Relaxed structures from a DFT study of a vacancy of Ga next to interstitial F in GaN (P63mc)

They can include metastable forms, forms that only their symmetry keeps from distorting, and reference structures, such as a clean host or a free molecule. Many lattices were held, and may come from another functional. Learned potentials proposed many of the starting structures, and made any amorphous part.

A supercell with the defect (1 F, 77 Ga and 78 N atoms, charge -2), relaxed in r2SCAN:
156
Lattice="11.1438 -2.7574 5.1846 -1.592 -8.2721 10.3692 6.3679 -5.5148 -10.3692" pbc="T T T"
N 7.957 -6.43 -8.411
Ga 6.368 -7.353 -7.779
N 6.372 -7.356 -5.829
N 9.554 -7.357 -5.822
N 12.73 -7.309 -5.793
N 4.786 -4.588 -5.826
Ga 6.369 -9.192 -5.18
Ga 4.782 -6.427 -5.188
Ga 7.964 -6.443 -5.199
Ga 11.143 -6.428 -5.184
N 12.732 -9.197 -3.275
N 7.966 -6.451 -3.25
N 4.786 -6.44 -3.255
N 3.175 -3.666 -3.26
N 6.368 -9.194 -3.228
N 9.546 -9.2 -3.222
N 15.923 -9.186 -3.222
N 11.138 -6.433 -3.225
N 6.373 -3.678 -3.224
Ga 7.966 -4.597 -2.675
Ga 4.77 -10.108 -2.593
Ga 7.957 -10.115 -2.585
Ga 11.156 -10.12 -2.611
Ga 14.315 -10.107 -2.613
Ga 9.555 -7.365 -2.596
Ga 12.735 -7.371 -2.616
Ga 6.362 -7.346 -2.597
Ga 15.923 -7.349 -2.589
Ga 4.767 -4.592 -2.544
N 14.34 -10.094 -0.654
N 12.745 -7.362 -0.657
N 4.558 -4.702 -0.715
N 8.217 -4.742 -0.732
N 6.357 -12.863 -0.637
N 4.773 -10.116 -0.639
N 7.948 -10.095 -0.632
N 11.161 -10.121 -0.647
N 3.17 -7.392 -0.63
N 9.585 -7.386 -0.643
N 6.366 -7.349 -0.643
N 11.19 -4.606 -0.646
N 3.17 -1.829 -0.64
F 7.045 -4.076 -0.153
Ga 4.768 -11.952 -0.001
Ga 11.148 -11.972 -0.012
Ga 7.945 -11.935 0.005
Ga 14.337 -11.926 0.004
Ga 6.353 -9.182 0
Ga 9.571 -9.219 -0.006
Ga 12.746 -9.195 -0.002
Ga 7.981 -6.527 0.019
Ga 4.765 -6.388 -0.005
Ga 11.165 -6.445 -0.001
Ga 14.33 -6.435 -0.007
Ga 3.2 -3.684 -0.008
Ga 1.599 -0.92 0.001
N 9.559 -9.191 1.949
N 7.963 -6.439 1.95
N 9.538 -14.691 1.959
N 4.777 -11.945 1.952
N 7.951 -11.937 1.96
N 11.146 -11.945 1.95
N 14.333 -11.937 1.957
N 3.184 -9.198 1.953
N 6.366 -9.183 1.953
N 12.744 -9.187 1.953
N 1.589 -6.433 1.951
N 4.766 -6.442 1.955
N 11.146 -6.434 1.95
N 3.16 -3.673 1.958
N 9.555 -3.679 1.953
N 6.348 -3.669 2.293
Ga 6.367 -12.866 2.595
Ga 9.552 -12.868 2.581
Ga 12.739 -12.868 2.587
Ga 4.777 -10.106 2.593
Ga 7.961 -10.099 2.586
Ga 11.154 -10.11 2.59
Ga 14.344 -10.096 2.61
Ga 3.185 -7.351 2.586
Ga 6.355 -7.335 2.591
Ga 9.555 -7.349 2.596
Ga 12.75 -7.345 2.609
Ga 1.588 -4.591 2.588
Ga 4.776 -4.584 2.578
Ga 7.925 -4.579 2.588
Ga 11.144 -4.596 2.6
Ga 6.36 -1.85 2.574
Ga 3.193 -1.844 2.586
N 14.322 -15.626 4.549
N 6.369 -12.866 4.549
N 9.552 -12.86 4.539
N 12.734 -12.874 4.544
N 1.602 -10.112 4.532
N 4.782 -10.109 4.541
N 7.963 -10.104 4.535
N 11.144 -10.111 4.544
N 3.174 -7.362 4.541
N 6.359 -7.35 4.544
N 9.533 -7.36 4.546
N 1.58 -4.599 4.547
N 12.681 -7.343 4.552
N 4.728 -4.628 4.579
N 7.995 -4.62 4.575
N 11.143 -4.59 4.551
Ga 6.357 -3.679 5.075
Ga 12.725 -14.707 5.188
Ga 14.32 -11.958 5.183
Ga 4.776 -11.941 5.2
Ga 7.969 -11.94 5.166
Ga 11.149 -11.949 5.175
Ga 3.186 -9.193 5.185
Ga 6.371 -9.185 5.184
Ga 9.555 -9.192 5.186
Ga 12.748 -9.18 5.174
Ga 1.593 -6.436 5.188
Ga 4.762 -6.443 5.2
Ga 7.95 -6.437 5.197
Ga 11.121 -6.433 5.186
Ga 3.177 -3.686 5.19
Ga 9.551 -3.678 5.193
N 12.741 -14.707 7.144
N 7.979 -11.945 7.116
N 11.15 -11.948 7.13
N 3.17 -9.195 7.115
N 6.381 -9.197 7.117
N 9.555 -9.192 7.14
N 1.591 -6.437 7.14
N 7.953 -6.443 7.148
N 11.129 -6.433 7.142
N 4.773 -6.456 7.154
Ga 9.562 -12.869 7.77
Ga 12.739 -12.87 7.773
Ga 1.599 -10.116 7.783
Ga 4.771 -10.104 7.829
Ga 7.954 -10.109 7.774
Ga 11.148 -10.109 7.773
Ga -0.002 -7.354 7.779
Ga 3.182 -7.375 7.802
Ga 6.365 -7.374 7.801
Ga 9.544 -7.352 7.783
N 7.966 -10.111 9.728
N 11.144 -10.111 9.73
N 4.768 -9.864 9.659
N 3.147 -7.313 9.745
N 6.407 -7.322 9.744
N 9.556 -7.35 9.736
Ga 8.052 -11.921 10.392
Ga 11.173 -11.949 10.374
Ga 3.201 -9.208 10.364
Ga 6.333 -9.202 10.368
Ga 9.549 -9.186 10.372
N 11.142 -11.947 12.323
N 6.373 -9.181 12.329
N 9.548 -9.192 12.325
Ga 7.942 -10.11 12.962
